Relaxed crystal structures

Li2AgSn2 (I41/amd), relaxed in r2SCAN:
{"group": "I4_1/amd", "origin": 1, "cell": {"a": 4.37, "c": 22.577}, "sites": [["Ag", "4a", 0, 0, 0], ["Sn", "8e", 0, 0, 0.1713], ["Li", "8e", 0, 0, 0.327]]}

Li2PdSn2 (I41/amd), relaxed in r2SCAN:
{"group": "I4_1/amd", "origin": 1, "cell": {"a": 4.507, "c": 19.319}, "sites": [["Pd", "4a", 0, 0, 0], ["Sn", "8e", 0, 0, 0.3227], ["Li", "8e", 0, 0, 0.1715]]}

Na2PdSn2 (I41/amd), relaxed in r2SCAN:
{"group": "I4_1/amd", "origin": 1, "cell": {"a": 4.702, "c": 20.771}, "sites": [["Pd", "4a", 0, 0, 0], ["Sn", "8e", 0, 0, 0.3228], ["Na", "8e", 0, 0, 0.1737]]}

Mg2IrSn2 (I41/amd), relaxed in r2SCAN:
{"group": "I4_1/amd", "origin": 1, "cell": {"a": 4.652, "c": 19.279}, "sites": [["Ir", "4a", 0, 0, 0], ["Sn", "8e", 0, 0, 0.3198], ["Mg", "8e", 0, 0, 0.1729]]}

Li2AgSn2 (I41/amd), relaxed in PBEsol:
{"group": "I4_1/amd", "origin": 1, "cell": {"a": 4.553, "c": 19.789}, "sites": [["Ag", "4a", 0, 0, 0], ["Sn", "8e", 0, 0, 0.3276], ["Li", "8e", 0, 0, 0.1739]]}

MgPd2Sn2 (P-3m1), relaxed in PBEsol:
{"group": "P-3m1", "cell": {"a": 4.572, "c": 5.363}, "sites": [["Mg", "1a", 0, 0, 0], ["Pd", "2d", "1/3", "2/3", 0.1597], ["Sn", "2d", "1/3", "2/3", 0.6608]]}

KAg2Sn2 (I4/mmm), relaxed in PBEsol:
{"group": "I4/mmm", "cell": {"a": 4.855, "c": 11.077}, "sites": [["K", "2a", 0, 0, 0], ["Ag", "4d", 0, 0.5, 0.25], ["Sn", "4e", 0, 0, 0.3692]]}

Li2PdSn2 (P-3m1), relaxed in PBEsol:
{"group": "P-3m1", "cell": {"a": 4.479, "c": 10.98}, "sites": [["Sn", "2c", 0, 0, 0.1489], ["Pd", "2d", "1/3", "2/3", 0.1973], ["Sn", "2d", "1/3", "2/3", 0.4364], ["Li", "2d", "1/3", "2/3", 0.7022], ["Li", "2d", "1/3", "2/3", 0.9537]]}

Li2CuSn2 (P-3m1), relaxed in r2SCAN:
{"group": "P-3m1", "cell": {"a": 4.455, "c": 10.91}, "sites": [["Sn", "2c", 0, 0, 0.1438], ["Cu", "2d", "1/3", "2/3", 0.1986], ["Sn", "2d", "1/3", "2/3", 0.4377], ["Li", "2d", "1/3", "2/3", 0.707], ["Li", "2d", "1/3", "2/3", 0.9604]]}
